Relaxed surfaces of GaZr4N3 (P63/mmc)

Miller indices refer to the conventional cell with roughly a = 3.3 Å, c = 24.7 Å. A slab's termination, or an adsorbate's site, needn't be the most stable one. Unless it was free, the lattice is the bulk crystal's, which may come from another functional.

A (10-10) slab with H added as an adsorbate (16 Ga, 1 H, 48 N and 64 Zr atoms), relaxed in r2SCAN with the first 64 atoms held:
129
Lattice="6.4974 0 0 0 24.6304 0 0 0 30.943" pbc="T T F"
Ga 0 18.473 6.645
Ga 3.249 18.473 6.645
Zr 1.624 16.18 7.38
Zr 4.873 16.18 7.38
Zr 1.624 20.765 7.38
Zr 4.873 20.765 7.38
N 0 14.877 8.141
N 3.249 14.877 8.141
N 0 22.068 8.141
N 3.249 22.068 8.141
Ga 1.624 18.473 9.084
Ga 4.873 18.473 9.084
Zr 1.624 13.74 9.222
Zr 4.873 13.74 9.222
Zr 1.624 23.205 9.222
Zr 4.873 23.205 9.222
N 0 12.346 10.062
N 3.249 12.346 10.062
Zr 0 16.283 10.059
Zr 3.249 16.283 10.059
Zr 0 20.662 10.059
Zr 3.249 20.662 10.059
N 0 24.599 10.062
N 3.249 24.599 10.062
Zr 1.624 1.216 11.045
Zr 4.873 1.216 11.045
Zr 1.624 11.1 11.045
Zr 4.873 11.1 11.045
N 1.624 14.996 11.003
N 4.873 14.996 11.003
N 1.624 21.95 11.003
N 4.873 21.95 11.003
N 0 2.6 11.773
N 3.249 2.6 11.773
N 0 9.715 11.773
N 3.249 9.715 11.773
Ga 0 18.473 11.895
Ga 3.249 18.473 11.895
Zr 0 13.747 11.977
Zr 3.249 13.747 11.977
Zr 0 23.199 11.977
Zr 3.249 23.199 11.977
Zr 1.624 3.852 12.712
Zr 4.873 3.852 12.712
Zr 1.624 8.463 12.712
Zr 4.873 8.463 12.712
N 1.624 0.005 12.79
N 4.873 0.005 12.79
N 1.624 12.31 12.79
N 4.873 12.31 12.79
Zr 1.624 16.277 12.883
Zr 4.873 16.277 12.883
Zr 1.624 20.669 12.883
Zr 4.873 20.669 12.883
Ga 0 6.158 13.506
Ga 3.249 6.158 13.506
Zr 0 1.361 13.77
Zr 3.249 1.361 13.77
Zr 0 10.954 13.77
Zr 3.249 10.954 13.77
N 0 15.039 13.861
N 3.249 15.039 13.861
N 0 21.907 13.861
N 3.249 21.907 13.861
N 1.625 2.728 14.574
N 4.873 2.729 14.573
N 1.625 9.592 14.577
N 4.873 9.587 14.573
Zr 1.625 13.679 14.666
Zr 4.873 13.676 14.666
Zr 1.624 23.267 14.666
Zr 4.873 23.271 14.666
Ga 1.624 18.474 14.932
Ga 4.873 18.473 14.931
Zr 0 3.956 15.574
Zr 3.249 3.956 15.574
Zr 0.001 8.359 15.571
Zr 3.248 8.359 15.57
N 0.002 12.32 15.648
N 3.247 12.32 15.647
N 0 24.627 15.648
N 3.249 24.627 15.647
Zr 0 16.167 15.729
Zr 3.249 16.167 15.729
Zr 0 20.778 15.731
Zr 3.249 20.778 15.731
Zr 1.624 1.431 16.462
Zr 4.873 1.435 16.457
Ga 1.625 6.158 16.52
Ga 4.872 6.158 16.516
Zr 1.624 10.881 16.462
Zr 4.873 10.884 16.455
N 1.625 14.921 16.661
N 4.873 14.923 16.662
N 1.624 22.025 16.664
N 4.873 22.025 16.662
N 0.006 9.636 17.442
N 3.243 9.636 17.442
Zr -0.001 13.531 17.388
Zr 3.249 13.531 17.387
Zr 0 23.41 17.386
Zr 3.249 23.41 17.386
N 0.005 2.686 17.452
N 3.244 2.686 17.452
N 1.625 0.028 18.369
N 4.873 0.027 18.381
Zr 1.624 3.993 18.412
Zr 4.873 3.959 18.401
Zr 1.624 8.312 18.42
Zr 4.873 8.359 18.384
N 1.624 12.294 18.374
N 4.873 12.287 18.366
Zr 0.005 1.415 19.203
Zr 3.244 1.415 19.202
Zr 0.005 10.905 19.209
Zr 3.244 10.905 19.209
Ga 3.345 6.143 19.352
Ga 6.402 6.142 19.354
N 1.624 2.523 20.239
N 4.874 2.576 20.283
N 1.624 9.781 20.304
N 4.873 9.791 20.286
Zr 0.039 3.799 21.141
Zr 3.212 3.8 21.14
Zr 3.268 8.493 21.059
Zr 6.479 8.494 21.059
Ga 1.625 6.257 21.452
Ga 4.872 6.139 21.808
H 1.625 3.868 22.474

A (10-10) slab with H added as an adsorbate (16 Ga, 1 H, 48 N and 64 Zr atoms), relaxed in r2SCAN with the first 64 atoms held:
129
Lattice="6.4974 0 0 0 24.6304 0 0 0 30.943" pbc="T T F"
Ga 0 18.473 6.645
Ga 3.249 18.473 6.645
Zr 1.624 16.18 7.38
Zr 4.873 16.18 7.38
Zr 1.624 20.765 7.38
Zr 4.873 20.765 7.38
N 0 14.877 8.141
N 3.249 14.877 8.141
N 0 22.068 8.141
N 3.249 22.068 8.141
Ga 1.624 18.473 9.084
Ga 4.873 18.473 9.084
Zr 1.624 13.74 9.222
Zr 4.873 13.74 9.222
Zr 1.624 23.205 9.222
Zr 4.873 23.205 9.222
N 0 12.346 10.062
N 3.249 12.346 10.062
Zr 0 16.283 10.059
Zr 3.249 16.283 10.059
Zr 0 20.662 10.059
Zr 3.249 20.662 10.059
N 0 24.599 10.062
N 3.249 24.599 10.062
Zr 1.624 1.216 11.045
Zr 4.873 1.216 11.045
Zr 1.624 11.1 11.045
Zr 4.873 11.1 11.045
N 1.624 14.996 11.003
N 4.873 14.996 11.003
N 1.624 21.95 11.003
N 4.873 21.95 11.003
N 0 2.6 11.773
N 3.249 2.6 11.773
N 0 9.715 11.773
N 3.249 9.715 11.773
Ga 0 18.473 11.895
Ga 3.249 18.473 11.895
Zr 0 13.747 11.977
Zr 3.249 13.747 11.977
Zr 0 23.199 11.977
Zr 3.249 23.199 11.977
Zr 1.624 3.852 12.712
Zr 4.873 3.852 12.712
Zr 1.624 8.463 12.712
Zr 4.873 8.463 12.712
N 1.624 0.005 12.79
N 4.873 0.005 12.79
N 1.624 12.31 12.79
N 4.873 12.31 12.79
Zr 1.624 16.277 12.883
Zr 4.873 16.277 12.883
Zr 1.624 20.669 12.883
Zr 4.873 20.669 12.883
Ga 0 6.158 13.506
Ga 3.249 6.158 13.506
Zr 0 1.361 13.77
Zr 3.249 1.361 13.77
Zr 0 10.954 13.77
Zr 3.249 10.954 13.77
N 0 15.039 13.861
N 3.249 15.039 13.861
N 0 21.907 13.861
N 3.249 21.907 13.861
N 1.624 2.722 14.58
N 4.874 2.722 14.58
N 1.624 9.589 14.577
N 4.873 9.589 14.577
Zr 1.624 13.677 14.669
Zr 4.873 13.677 14.669
Zr 1.624 23.27 14.669
Zr 4.873 23.27 14.669
Ga 1.625 18.474 14.937
Ga 4.872 18.474 14.937
Zr 0 3.954 15.565
Zr 3.249 3.956 15.558
Zr 0 8.356 15.568
Zr 3.249 8.36 15.566
N 0 12.318 15.65
N 3.249 12.318 15.652
Zr 0 16.166 15.729
Zr 3.249 16.165 15.73
Zr 0 20.782 15.731
Zr 3.249 20.784 15.732
N 0 24.628 15.657
N 3.249 24.626 15.652
Zr 1.625 1.438 16.472
Zr 4.872 1.438 16.472
Ga 1.626 6.156 16.509
Ga 4.872 6.156 16.509
Zr 1.624 10.879 16.462
Zr 4.874 10.879 16.462
N 1.624 14.915 16.665
N 4.873 14.915 16.665
N 1.625 22.035 16.666
N 4.872 22.035 16.666
N 0 2.693 17.449
N 3.249 2.7 17.44
N 0 9.629 17.441
N 3.249 9.621 17.444
Zr 0 13.526 17.393
Zr 3.249 13.524 17.395
Zr 0 23.42 17.399
Zr 3.249 23.425 17.402
N 1.626 0.036 18.382
N 4.872 0.036 18.382
Zr 1.621 3.99 18.386
Zr 4.876 3.99 18.386
Zr 1.619 8.323 18.394
Zr 4.878 8.323 18.394
N 1.624 12.281 18.373
N 4.874 12.281 18.373
Zr 0 1.422 19.212
Zr 3.249 1.437 19.209
Zr 0 10.891 19.211
Zr 3.249 10.885 19.214
Ga 0 6.114 19.394
Ga 3.249 6.15 19.361
N 1.621 2.59 20.266
N 4.877 2.59 20.266
N 1.632 9.754 20.294
N 4.866 9.754 20.294
Zr 3.249 3.875 21.053
Zr 0 8.485 21.063
Zr 3.249 8.454 21.066
Zr 0 3.69 21.278
Ga 1.589 6.152 21.705
Ga 4.909 6.152 21.705
H 0 2.602 22.864

A (10-10) slab with Cl added as an adsorbate (1 Cl, 16 Ga, 48 N and 64 Zr atoms), relaxed in r2SCAN with the first 64 atoms held:
129
Lattice="6.4974 0 0 0 24.6304 0 0 0 30.943" pbc="T T F"
Ga 0 18.473 6.645
Ga 3.249 18.473 6.645
Zr 1.624 16.18 7.38
Zr 4.873 16.18 7.38
Zr 1.624 20.765 7.38
Zr 4.873 20.765 7.38
N 0 14.877 8.141
N 3.249 14.877 8.141
N 0 22.068 8.141
N 3.249 22.068 8.141
Ga 1.624 18.473 9.084
Ga 4.873 18.473 9.084
Zr 1.624 13.74 9.222
Zr 4.873 13.74 9.222
Zr 1.624 23.205 9.222
Zr 4.873 23.205 9.222
N 0 12.346 10.062
N 3.249 12.346 10.062
Zr 0 16.283 10.059
Zr 3.249 16.283 10.059
Zr 0 20.662 10.059
Zr 3.249 20.662 10.059
N 0 24.599 10.062
N 3.249 24.599 10.062
Zr 1.624 1.216 11.045
Zr 4.873 1.216 11.045
Zr 1.624 11.1 11.045
Zr 4.873 11.1 11.045
N 1.624 14.996 11.003
N 4.873 14.996 11.003
N 1.624 21.95 11.003
N 4.873 21.95 11.003
N 0 2.6 11.773
N 3.249 2.6 11.773
N 0 9.715 11.773
N 3.249 9.715 11.773
Ga 0 18.473 11.895
Ga 3.249 18.473 11.895
Zr 0 13.747 11.977
Zr 3.249 13.747 11.977
Zr 0 23.199 11.977
Zr 3.249 23.199 11.977
Zr 1.624 3.852 12.712
Zr 4.873 3.852 12.712
Zr 1.624 8.463 12.712
Zr 4.873 8.463 12.712
N 1.624 0.005 12.79
N 4.873 0.005 12.79
N 1.624 12.31 12.79
N 4.873 12.31 12.79
Zr 1.624 16.277 12.883
Zr 4.873 16.277 12.883
Zr 1.624 20.669 12.883
Zr 4.873 20.669 12.883
Ga 0 6.158 13.506
Ga 3.249 6.158 13.506
Zr 0 1.361 13.77
Zr 3.249 1.361 13.77
Zr 0 10.954 13.77
Zr 3.249 10.954 13.77
N 0 15.039 13.861
N 3.249 15.039 13.861
N 0 21.907 13.861
N 3.249 21.907 13.861
N 1.624 2.727 14.576
N 4.873 2.727 14.571
N 1.624 9.592 14.577
N 4.873 9.587 14.571
Zr 1.624 13.679 14.667
Zr 4.873 13.676 14.667
Zr 1.624 23.268 14.667
Zr 4.873 23.274 14.667
Ga 1.624 18.475 14.934
Ga 4.873 18.475 14.934
N 0 -0.001 15.65
N 3.249 -0.001 15.65
Zr -0.001 3.954 15.571
Zr 3.249 3.954 15.571
Zr 0.001 8.363 15.571
Zr 3.248 8.363 15.571
N 0.002 12.319 15.648
N 3.246 12.319 15.648
Zr 0 16.167 15.729
Zr 3.249 16.167 15.729
Zr 0 20.782 15.733
Zr 3.249 20.782 15.733
Zr 1.624 1.436 16.465
Zr 4.873 1.439 16.464
Ga 1.625 6.159 16.481
Ga 4.873 6.158 16.498
Zr 1.624 10.88 16.463
Zr 4.873 10.883 16.455
N 1.624 14.919 16.662
N 4.873 14.921 16.663
N 1.624 22.031 16.667
N 4.873 22.031 16.663
N 0.01 9.631 17.444
N 3.239 9.631 17.444
Zr 3.25 13.528 17.389
Zr 6.497 13.528 17.389
Zr 3.251 23.418 17.391
Zr 6.496 23.418 17.391
N 0.014 2.696 17.456
N 3.235 2.696 17.456
N 1.624 0.041 18.37
N 4.873 0.03 18.387
Zr 1.625 4.019 18.418
Zr 4.873 3.959 18.384
Zr 1.624 8.285 18.429
Zr 4.873 8.358 18.378
N 1.624 12.29 18.375
N 4.873 12.284 18.365
Zr 0.007 1.424 19.203
Zr 3.242 1.424 19.203
Zr 0.006 10.899 19.209
Zr 3.243 10.899 19.209
Ga 3.382 6.131 19.354
Ga 6.364 6.131 19.355
N 1.625 2.558 20.206
N 4.873 2.606 20.281
N 1.624 9.774 20.304
N 4.873 9.779 20.279
Zr 3.268 8.486 21.056
Zr 6.478 8.487 21.056
Zr 0.012 3.784 21.186
Zr 3.237 3.784 21.186
Ga 1.624 6.238 21.378
Ga 4.873 6.138 21.817
Cl 1.624 3.262 23.202

A (10-10) slab with Cl added as an adsorbate (1 Cl, 16 Ga, 48 N and 64 Zr atoms), relaxed in r2SCAN with the first 64 atoms held:
129
Lattice="6.4974 0 0 0 24.6304 0 0 0 30.943" pbc="T T F"
Ga 0 18.473 6.645
Ga 3.249 18.473 6.645
Zr 1.624 16.18 7.38
Zr 4.873 16.18 7.38
Zr 1.624 20.765 7.38
Zr 4.873 20.765 7.38
N 0 14.877 8.141
N 3.249 14.877 8.141
N 0 22.068 8.141
N 3.249 22.068 8.141
Ga 1.624 18.473 9.084
Ga 4.873 18.473 9.084
Zr 1.624 13.74 9.222
Zr 4.873 13.74 9.222
Zr 1.624 23.205 9.222
Zr 4.873 23.205 9.222
N 0 12.346 10.062
N 3.249 12.346 10.062
Zr 0 16.283 10.059
Zr 3.249 16.283 10.059
Zr 0 20.662 10.059
Zr 3.249 20.662 10.059
N 0 24.599 10.062
N 3.249 24.599 10.062
Zr 1.624 1.216 11.045
Zr 4.873 1.216 11.045
Zr 1.624 11.1 11.045
Zr 4.873 11.1 11.045
N 1.624 14.996 11.003
N 4.873 14.996 11.003
N 1.624 21.95 11.003
N 4.873 21.95 11.003
N 0 2.6 11.773
N 3.249 2.6 11.773
N 0 9.715 11.773
N 3.249 9.715 11.773
Ga 0 18.473 11.895
Ga 3.249 18.473 11.895
Zr 0 13.747 11.977
Zr 3.249 13.747 11.977
Zr 0 23.199 11.977
Zr 3.249 23.199 11.977
Zr 1.624 3.852 12.712
Zr 4.873 3.852 12.712
Zr 1.624 8.463 12.712
Zr 4.873 8.463 12.712
N 1.624 0.005 12.79
N 4.873 0.005 12.79
N 1.624 12.31 12.79
N 4.873 12.31 12.79
Zr 1.624 16.277 12.883
Zr 4.873 16.277 12.883
Zr 1.624 20.669 12.883
Zr 4.873 20.669 12.883
Ga 0 6.158 13.506
Ga 3.249 6.158 13.506
Zr 0 1.361 13.77
Zr 3.249 1.361 13.77
Zr 0 10.954 13.77
Zr 3.249 10.954 13.77
N 0 15.039 13.861
N 3.249 15.039 13.861
N 0 21.907 13.861
N 3.249 21.907 13.861
N 1.624 2.722 14.579
N 4.874 2.722 14.579
N 1.625 9.589 14.576
N 4.873 9.589 14.576
Zr 1.624 13.677 14.669
Zr 4.873 13.677 14.669
Zr 1.624 23.271 14.669
Zr 4.873 23.271 14.669
Ga 1.625 18.475 14.938
Ga 4.872 18.475 14.938
Zr 0 3.951 15.563
Zr 3.249 3.955 15.559
Zr 0 8.357 15.568
Zr 3.249 8.361 15.569
N 0 12.318 15.65
N 0 -0.002 15.658
N 3.249 12.318 15.652
Zr 0 16.166 15.73
Zr 3.249 16.165 15.73
Zr 0 20.783 15.732
Zr 3.249 20.785 15.732
N 3.249 24.627 15.65
Zr 1.626 1.439 16.472
Zr 4.872 1.439 16.472
Ga 1.624 6.156 16.497
Ga 4.874 6.156 16.497
Zr 1.624 10.879 16.461
Zr 4.874 10.879 16.461
N 1.624 14.914 16.665
N 4.873 14.914 16.665
N 1.624 22.038 16.666
N 4.873 22.038 16.666
N 0 2.695 17.448
N 3.249 2.698 17.445
N 0 9.628 17.442
N 3.249 9.619 17.446
Zr 0 13.525 17.392
Zr 3.249 13.523 17.395
Zr 0 23.423 17.4
Zr 3.249 23.427 17.401
N 1.628 0.041 18.382
N 4.87 0.041 18.382
Zr 1.62 3.993 18.383
Zr 4.877 3.993 18.383
Zr 1.618 8.317 18.397
Zr 4.88 8.317 18.397
N 1.624 12.28 18.373
N 4.873 12.28 18.373
Zr 0 1.433 19.212
Zr 3.249 1.439 19.21
Zr 0 10.892 19.208
Zr 3.249 10.881 19.215
Ga 3.249 6.149 19.338
Ga 0 6.109 19.393
N 1.62 2.602 20.255
N 4.878 2.602 20.255
N 1.635 9.755 20.294
N 4.863 9.755 20.294
Zr 3.249 3.895 21.034
Zr 3.249 8.442 21.062
Zr 0 8.498 21.065
Zr 0 3.677 21.326
Ga 1.573 6.16 21.682
Ga 4.925 6.16 21.682
Cl 0 2.461 23.416

A (10-10) slab (16 Ga, 48 N and 64 Zr atoms), relaxed in r2SCAN with the first 64 atoms held:
128
Lattice="6.4974 0 0 0 24.6304 0 0 0 30.943" pbc="T T F"
Ga 0 18.473 6.645
Ga 3.249 18.473 6.645
Zr 1.624 16.18 7.38
Zr 4.873 16.18 7.38
Zr 1.624 20.765 7.38
Zr 4.873 20.765 7.38
N 0 14.877 8.141
N 3.249 14.877 8.141
N 0 22.068 8.141
N 3.249 22.068 8.141
Ga 1.624 18.473 9.084
Ga 4.873 18.473 9.084
Zr 1.624 13.74 9.222
Zr 4.873 13.74 9.222
Zr 1.624 23.205 9.222
Zr 4.873 23.205 9.222
N 0 12.346 10.062
N 3.249 12.346 10.062
Zr 0 16.283 10.059
Zr 3.249 16.283 10.059
Zr 0 20.662 10.059
Zr 3.249 20.662 10.059
N 0 24.599 10.062
N 3.249 24.599 10.062
Zr 1.624 1.216 11.045
Zr 4.873 1.216 11.045
Zr 1.624 11.1 11.045
Zr 4.873 11.1 11.045
N 1.624 14.996 11.003
N 4.873 14.996 11.003
N 1.624 21.95 11.003
N 4.873 21.95 11.003
N 0 2.6 11.773
N 3.249 2.6 11.773
N 0 9.715 11.773
N 3.249 9.715 11.773
Ga 0 18.473 11.895
Ga 3.249 18.473 11.895
Zr 0 13.747 11.977
Zr 3.249 13.747 11.977
Zr 0 23.199 11.977
Zr 3.249 23.199 11.977
Zr 1.624 3.852 12.712
Zr 4.873 3.852 12.712
Zr 1.624 8.463 12.712
Zr 4.873 8.463 12.712
N 1.624 0.005 12.79
N 4.873 0.005 12.79
N 1.624 12.31 12.79
N 4.873 12.31 12.79
Zr 1.624 16.277 12.883
Zr 4.873 16.277 12.883
Zr 1.624 20.669 12.883
Zr 4.873 20.669 12.883
Ga 0 6.158 13.506
Ga 3.249 6.158 13.506
Zr 0 1.361 13.77
Zr 3.249 1.361 13.77
Zr 0 10.954 13.77
Zr 3.249 10.954 13.77
N 0 15.039 13.861
N 3.249 15.039 13.861
N 0 21.907 13.861
N 3.249 21.907 13.861
N 1.624 2.725 14.579
N 4.873 2.724 14.579
N 1.624 9.591 14.579
N 4.873 9.591 14.58
Zr 1.624 13.677 14.669
Zr 4.873 13.677 14.668
Zr 1.624 23.268 14.669
Zr 4.873 23.268 14.669
Ga 1.624 18.473 14.936
Ga 4.873 18.473 14.936
Zr 0 3.961 15.563
Zr 3.249 3.961 15.563
Zr 0 8.354 15.563
Zr 3.249 8.354 15.563
N 0 12.32 15.652
N 3.249 12.32 15.652
Zr 0 16.165 15.731
Zr 3.249 16.165 15.731
Zr 0 20.78 15.731
Zr 3.249 20.78 15.731
N 0 24.625 15.652
N 3.249 24.625 15.652
Zr 1.624 1.433 16.462
Zr 4.873 1.434 16.463
Zr 1.624 10.882 16.463
Zr 4.873 10.882 16.463
Ga 1.625 6.158 16.553
Ga 4.873 6.158 16.552
N 1.624 14.915 16.666
N 4.873 14.915 16.667
N 1.624 22.03 16.666
N 4.873 22.03 16.667
N 0 2.682 17.438
N 3.249 2.682 17.438
N 0 9.633 17.438
N 3.249 9.634 17.438
Zr 0 13.53 17.394
Zr 3.249 13.53 17.394
Zr 0 23.416 17.394
Zr 3.249 23.416 17.394
N 1.624 0.031 18.378
N 4.873 0.031 18.378
Zr 1.625 3.969 18.389
Zr 4.873 3.97 18.388
Zr 1.624 8.346 18.389
Zr 4.873 8.346 18.389
N 1.624 12.285 18.378
N 4.873 12.285 18.378
Zr 0 1.425 19.217
Zr 3.249 1.425 19.217
Zr 0 10.891 19.217
Zr 3.249 10.891 19.217
Ga 0 6.158 19.362
Ga 3.249 6.158 19.362
N 1.625 2.558 20.303
N 4.873 2.557 20.303
N 1.624 9.758 20.303
N 4.873 9.758 20.302
Zr 0 3.857 21.064
Zr 3.249 3.857 21.063
Zr 0 8.459 21.064
Zr 3.249 8.458 21.064
Ga 1.624 6.158 21.774
Ga 4.873 6.158 21.773

A (10-10) slab with N added as an adsorbate (16 Ga, 49 N and 64 Zr atoms), relaxed in r2SCAN with the first 64 atoms held:
129
Lattice="6.4974 0 0 0 24.6304 0 0 0 30.943" pbc="T T F"
Ga 0 18.473 6.645
Ga 3.249 18.473 6.645
Zr 1.624 16.18 7.38
Zr 4.873 16.18 7.38
Zr 1.624 20.765 7.38
Zr 4.873 20.765 7.38
N 0 14.877 8.141
N 3.249 14.877 8.141
N 0 22.068 8.141
N 3.249 22.068 8.141
Ga 1.624 18.473 9.084
Ga 4.873 18.473 9.084
Zr 1.624 13.74 9.222
Zr 4.873 13.74 9.222
Zr 1.624 23.205 9.222
Zr 4.873 23.205 9.222
N 0 12.346 10.062
N 3.249 12.346 10.062
Zr 0 16.283 10.059
Zr 3.249 16.283 10.059
Zr 0 20.662 10.059
Zr 3.249 20.662 10.059
N 0 24.599 10.062
N 3.249 24.599 10.062
Zr 1.624 1.216 11.045
Zr 4.873 1.216 11.045
Zr 1.624 11.1 11.045
Zr 4.873 11.1 11.045
N 1.624 14.996 11.003
N 4.873 14.996 11.003
N 1.624 21.95 11.003
N 4.873 21.95 11.003
N 0 2.6 11.773
N 3.249 2.6 11.773
N 0 9.715 11.773
N 3.249 9.715 11.773
Ga 0 18.473 11.895
Ga 3.249 18.473 11.895
Zr 0 13.747 11.977
Zr 3.249 13.747 11.977
Zr 0 23.199 11.977
Zr 3.249 23.199 11.977
Zr 1.624 3.852 12.712
Zr 4.873 3.852 12.712
Zr 1.624 8.463 12.712
Zr 4.873 8.463 12.712
N 1.624 0.005 12.79
N 4.873 0.005 12.79
N 1.624 12.31 12.79
N 4.873 12.31 12.79
Zr 1.624 16.277 12.883
Zr 4.873 16.277 12.883
Zr 1.624 20.669 12.883
Zr 4.873 20.669 12.883
Ga 0 6.158 13.506
Ga 3.249 6.158 13.506
Zr 0 1.361 13.77
Zr 3.249 1.361 13.77
Zr 0 10.954 13.77
Zr 3.249 10.954 13.77
N 0 15.039 13.861
N 3.249 15.039 13.861
N 0 21.907 13.861
N 3.249 21.907 13.861
N 1.624 2.722 14.578
N 4.873 2.722 14.577
N 1.624 9.586 14.577
N 4.873 9.588 14.574
Zr 1.624 13.676 14.667
Zr 4.873 13.675 14.67
Zr 1.624 23.268 14.667
Zr 4.873 23.273 14.664
Ga 1.624 18.475 14.933
Ga 4.873 18.474 14.937
N 3.251 -0.001 15.649
N 6.495 -0.001 15.649
Zr 0.002 3.951 15.559
Zr 3.247 3.951 15.559
Zr 0.002 8.357 15.57
Zr 3.247 8.357 15.57
N 3.249 12.317 15.648
N 6.497 12.317 15.648
Zr 0 16.166 15.73
Zr 3.249 16.166 15.73
Zr 0.001 20.784 15.736
Zr 3.248 20.784 15.736
Zr 1.624 1.44 16.471
Zr 4.873 1.444 16.484
Ga 1.624 6.149 16.509
Ga 4.873 6.154 16.482
Zr 1.624 10.879 16.459
Zr 4.873 10.878 16.462
N 1.624 14.914 16.664
N 4.873 14.915 16.665
N 1.624 22.031 16.666
N 4.873 22.032 16.665
N 0.021 2.699 17.448
N 3.228 2.699 17.448
N 0.018 9.623 17.444
N 3.231 9.623 17.444
Zr 0 13.527 17.389
Zr 3.249 13.527 17.389
Zr 3.251 23.42 17.392
Zr 6.496 23.42 17.392
N 1.624 0.037 18.389
N 4.873 0.038 18.385
Zr 1.624 4 18.406
Zr 4.873 3.961 18.37
Zr 1.624 8.289 18.417
Zr 4.873 8.35 18.378
N 1.624 12.283 18.375
N 4.873 12.279 18.37
Zr 0.012 1.43 19.208
Zr 3.237 1.43 19.208
Zr 0 10.888 19.209
Zr 3.249 10.888 19.209
Ga 3.387 6.137 19.393
Ga 6.36 6.137 19.393
N 4.873 2.577 20.201
N 1.624 2.53 20.316
N 1.624 9.771 20.308
N 4.873 9.755 20.277
Zr 0.004 8.485 21.064
Zr 3.244 8.485 21.064
Zr 3.33 3.879 21.174
Zr 6.416 3.879 21.174
Ga 1.624 6.181 21.528
Ga 4.873 6.33 22.041
N 4.873 4.444 22.412

A (10-10) slab with N added as an adsorbate (16 Ga, 49 N and 64 Zr atoms), relaxed in r2SCAN with the first 64 atoms held:
129
Lattice="6.4974 0 0 0 24.6304 0 0 0 30.943" pbc="T T F"
Ga 0 18.473 6.645
Ga 3.249 18.473 6.645
Zr 1.624 16.18 7.38
Zr 4.873 16.18 7.38
Zr 1.624 20.765 7.38
Zr 4.873 20.765 7.38
N 0 14.877 8.141
N 3.249 14.877 8.141
N 0 22.068 8.141
N 3.249 22.068 8.141
Ga 1.624 18.473 9.084
Ga 4.873 18.473 9.084
Zr 1.624 13.74 9.222
Zr 4.873 13.74 9.222
Zr 1.624 23.205 9.222
Zr 4.873 23.205 9.222
N 0 12.346 10.062
N 3.249 12.346 10.062
Zr 0 16.283 10.059
Zr 3.249 16.283 10.059
Zr 0 20.662 10.059
Zr 3.249 20.662 10.059
N 0 24.599 10.062
N 3.249 24.599 10.062
Zr 1.624 1.216 11.045
Zr 4.873 1.216 11.045
Zr 1.624 11.1 11.045
Zr 4.873 11.1 11.045
N 1.624 14.996 11.003
N 4.873 14.996 11.003
N 1.624 21.95 11.003
N 4.873 21.95 11.003
N 0 2.6 11.773
N 3.249 2.6 11.773
N 0 9.715 11.773
N 3.249 9.715 11.773
Ga 0 18.473 11.895
Ga 3.249 18.473 11.895
Zr 0 13.747 11.977
Zr 3.249 13.747 11.977
Zr 0 23.199 11.977
Zr 3.249 23.199 11.977
Zr 1.624 3.852 12.712
Zr 4.873 3.852 12.712
Zr 1.624 8.463 12.712
Zr 4.873 8.463 12.712
N 1.624 0.005 12.79
N 4.873 0.005 12.79
N 1.624 12.31 12.79
N 4.873 12.31 12.79
Zr 1.624 16.277 12.883
Zr 4.873 16.277 12.883
Zr 1.624 20.669 12.883
Zr 4.873 20.669 12.883
Ga 0 6.158 13.506
Ga 3.249 6.158 13.506
Zr 0 1.361 13.77
Zr 3.249 1.361 13.77
Zr 0 10.954 13.77
Zr 3.249 10.954 13.77
N 0 15.039 13.861
N 3.249 15.039 13.861
N 0 21.907 13.861
N 3.249 21.907 13.861
N 1.623 2.723 14.581
N 4.875 2.723 14.581
N 1.623 9.593 14.581
N 4.875 9.593 14.581
Zr 1.614 13.689 14.666
Zr 4.883 13.689 14.666
Zr 1.614 23.257 14.666
Zr 4.883 23.257 14.666
Ga 1.776 18.473 14.884
Ga 4.721 18.473 14.884
Zr 0 3.957 15.563
Zr 3.249 3.958 15.564
Zr 0 8.358 15.563
Zr 3.249 8.357 15.564
N 0 12.324 15.655
N 3.249 12.332 15.659
Zr 3.249 16.12 15.707
Zr 3.249 20.826 15.707
N 0 24.622 15.655
N 3.249 24.613 15.659
Zr 0 16.367 15.784
Zr 0 20.579 15.784
N 0 18.473 16.101
Zr 1.625 1.421 16.459
Zr 4.873 1.421 16.459
Ga 1.616 6.158 16.549
Ga 4.882 6.158 16.549
Zr 1.625 10.894 16.459
Zr 4.873 10.894 16.459
N 1.605 14.933 16.658
N 4.893 14.933 16.658
N 1.605 22.013 16.658
N 4.893 22.013 16.658
N 0 2.67 17.434
N 3.249 2.677 17.434
N 0 9.645 17.434
N 3.249 9.638 17.434
Zr 3.249 13.525 17.405
Zr 0 13.563 17.385
Zr 0 23.383 17.385
Zr 3.249 23.421 17.405
N 1.624 0.013 18.373
N 4.873 0.013 18.373
Zr 1.624 3.964 18.384
Zr 4.874 3.964 18.384
Zr 1.624 8.351 18.384
Zr 4.874 8.351 18.384
N 1.624 12.302 18.373
N 4.873 12.302 18.373
Zr 0 1.412 19.212
Zr 3.249 1.418 19.211
Zr 0 10.903 19.212
Zr 3.249 10.897 19.211
Ga 0 6.158 19.352
Ga 3.249 6.158 19.353
N 1.622 2.551 20.3
N 4.875 2.551 20.3
N 1.622 9.764 20.3
N 4.875 9.764 20.3
Zr 0 3.845 21.058
Zr 3.249 3.848 21.054
Zr 0 8.47 21.058
Zr 3.249 8.467 21.054
Ga 1.622 6.158 21.754
Ga 4.876 6.158 21.754
